Relaxed structures from a DFT study of interstitial Ga in GaP (F-43m)

They can include metastable forms, forms that only their symmetry keeps from distorting, and reference structures, such as a clean host or a free molecule. Many lattices were held, and may come from another functional. Learned potentials proposed many of the starting structures, and made any amorphous part.

A supercell with the defect (109 Ga and 108 P atoms, net moment 1 μB), relaxed in HSE06:
217
Lattice="0 0 16.3558 0 16.3559 0 -16.3559 0 0" pbc="T T T"
Ga -10.908 0.001 0
Ga -8.182 2.728 0.001
Ga -13.605 2.76 0.007
Ga -2.764 2.759 0.041
Ga -10.891 5.466 0.003
Ga -5.464 5.462 0
Ga -0.001 5.466 0.008
Ga -13.623 8.179 -0.001
Ga -8.179 8.175 -0.001
Ga -2.73 8.177 -0.001
Ga -13.596 13.595 0.017
Ga -0.854 1.08 1.084
P -9.545 1.365 1.364
P -4.14 1.367 1.371
P -12.245 4.116 1.369
P -6.826 4.099 1.363
P -1.337 4.113 1.4
P -14.984 6.822 1.367
P -9.537 6.825 1.366
P -4.094 6.818 1.364
P -12.262 9.541 1.362
P -6.827 9.531 1.366
P -1.364 9.538 1.362
P -4.129 12.229 1.368
P -14.99 12.252 1.355
P -9.544 12.265 1.363
P -1.446 14.904 1.389
P -12.27 14.998 1.369
P -6.826 14.986 1.365
P -14.888 1.464 1.457
Ga -8.183 0.001 2.728
Ga -10.902 2.732 2.732
Ga -5.482 2.737 2.737
Ga -13.596 5.488 2.731
Ga -8.182 5.46 2.73
Ga -2.726 5.472 2.738
Ga -16.353 8.181 2.729
Ga -10.892 8.192 2.729
Ga -5.455 8.179 2.728
Ga -13.624 10.9 2.727
Ga -8.178 10.907 2.725
Ga -2.729 10.898 2.725
Ga -16.333 13.613 2.727
Ga -10.904 13.632 2.726
Ga -5.462 13.626 2.728
Ga -13.609 0.01 2.756
Ga -2.77 0.034 2.767
Ga -16.243 2.862 2.861
P -12.246 1.369 4.114
P -6.827 1.363 4.099
P -1.339 1.4 4.11
P -9.539 4.094 4.094
P -4.089 4.09 4.089
P -12.245 6.839 4.1
P -6.814 6.817 4.092
P -1.361 6.828 4.102
P -14.992 9.544 4.09
P -9.534 9.549 4.092
P -4.09 9.54 4.091
P -12.267 12.27 4.088
P -6.818 12.265 4.09
P -1.366 12.269 4.084
P -14.997 15.002 4.09
P -9.542 14.994 4.092
P -4.114 14.983 4.112
P -14.917 4.197 4.196
Ga -13.632 13.633 5.449
Ga -8.178 13.63 5.45
Ga -10.892 0.003 5.465
Ga -5.468 0 5.465
Ga -0.003 0.008 5.465
Ga -13.597 2.731 5.487
Ga -8.181 2.73 5.46
Ga -2.727 2.737 5.471
Ga -10.896 5.458 5.458
Ga -5.45 5.452 5.452
Ga -0.002 5.502 5.502
Ga -13.625 8.189 5.456
Ga -8.175 8.181 5.454
Ga -2.73 8.183 5.458
Ga -10.901 10.909 5.451
Ga -5.453 10.904 5.45
Ga -0.003 10.905 5.451
Ga -2.728 13.628 5.455
P -14.985 1.368 6.821
P -9.537 1.367 6.825
P -4.095 1.364 6.817
P -12.245 4.099 6.839
P -6.814 4.093 6.817
P -1.361 4.102 6.827
P -14.979 6.841 6.841
P -9.534 6.819 6.819
P -4.09 6.816 6.816
P -12.259 9.546 6.815
P -6.812 9.542 6.815
P -1.364 9.542 6.815
P -14.993 12.267 6.81
P -9.536 12.267 6.812
P -4.09 12.263 6.814
P -12.266 14.993 6.812
P -6.822 14.99 6.82
P -1.365 14.992 6.816
Ga -13.624 0 8.178
Ga -8.18 -0.001 8.177
Ga -2.731 -0.001 8.176
Ga -16.353 2.729 8.18
Ga -10.891 2.728 8.192
Ga -5.455 2.728 8.179
Ga -13.624 5.457 8.188
Ga -8.174 5.454 8.181
Ga -2.729 5.457 8.183
Ga -10.901 8.18 8.179
Ga -5.453 8.178 8.178
Ga -0.002 8.183 8.183
Ga -13.627 10.905 8.172
Ga -8.177 10.903 8.176
Ga -2.73 10.898 8.173
Ga -10.9 13.628 8.169
Ga -5.454 13.626 8.174
Ga 0 13.626 8.174
P -12.261 1.362 9.54
P -6.826 1.366 9.532
P -1.364 1.363 9.537
P -14.991 4.091 9.543
P -9.533 4.092 9.549
P -4.09 4.09 9.54
P -12.259 6.816 9.546
P -6.812 6.815 9.543
P -1.364 6.815 9.542
P -14.982 9.528 9.527
P -9.537 9.54 9.54
P -4.09 9.538 9.539
P -12.256 12.262 9.528
P -6.815 12.264 9.538
P -1.363 12.255 9.528
P -14.989 14.988 9.534
P -9.538 14.989 9.532
P -4.094 14.989 9.535
Ga -13.623 2.728 10.898
Ga -8.176 2.725 10.908
Ga -2.728 2.724 10.899
Ga -5.452 5.449 10.905
Ga -10.9 5.452 10.908
Ga -0.002 5.451 10.905
Ga -13.627 8.173 10.904
Ga -8.176 8.176 10.903
Ga -2.73 8.172 10.899
Ga -10.902 10.9 10.9
Ga -5.453 10.901 10.901
Ga -0.003 10.869 10.868
Ga -13.616 13.624 10.885
Ga -8.182 13.624 10.897
Ga -2.729 13.616 10.885
Ga -0.004 16.346 10.891
Ga -10.893 16.352 10.892
Ga -5.475 16.35 10.882
P -14.988 1.356 12.25
P -4.125 1.367 12.232
P -14.959 12.197 12.196
P -12.249 14.987 12.247
P -1.353 14.964 12.246
P -9.543 1.363 12.264
P -12.266 4.089 12.268
P -6.816 4.089 12.267
P -1.365 4.084 12.269
P -14.992 6.812 12.266
P -9.535 6.812 12.267
P -4.089 6.812 12.264
P -12.256 9.529 12.262
P -6.814 9.538 12.264
P -1.363 9.529 12.255
P -9.541 12.262 12.262
P -4.091 12.263 12.263
P -6.825 14.99 12.259
Ga -16.313 13.538 13.537
Ga -13.593 0.018 13.593
Ga -16.328 2.728 13.611
Ga -10.902 2.727 13.631
Ga -5.458 2.726 13.628
Ga -8.176 5.45 13.63
Ga -13.631 5.451 13.631
Ga -2.727 5.454 13.629
Ga -10.899 8.17 13.628
Ga -5.453 8.173 13.626
Ga 0 8.175 13.625
Ga -13.617 10.886 13.624
Ga -8.181 10.897 13.624
Ga -2.728 10.886 13.617
Ga -10.9 13.626 13.626
Ga -5.469 13.621 13.621
Ga -2.781 16.32 13.559
Ga -8.184 16.354 13.625
P -1.435 1.386 14.904
P -14.87 14.874 14.87
P -12.267 1.371 14.996
P -6.825 1.365 14.987
P -14.995 4.092 15
P -9.541 4.093 14.993
P -4.107 4.107 14.986
P -12.265 6.813 14.992
P -6.82 6.818 14.99
P -1.364 6.817 14.991
P -14.989 9.535 14.988
P -9.537 9.532 14.988
P -4.094 9.535 14.989
P -12.25 12.247 14.987
P -1.354 12.248 14.964
P -6.825 12.259 14.989
P -9.545 14.992 14.992
P -4.113 14.984 14.986
Ga -0.598 15.558 15.563
Ga -5.477 10.881 16.35
Ga -0.005 10.892 16.345
Ga -2.785 13.555 16.323
Ga -10.892 10.892 16.353
Ga -8.184 13.625 16.354
Ga -5.48 16.351 16.352
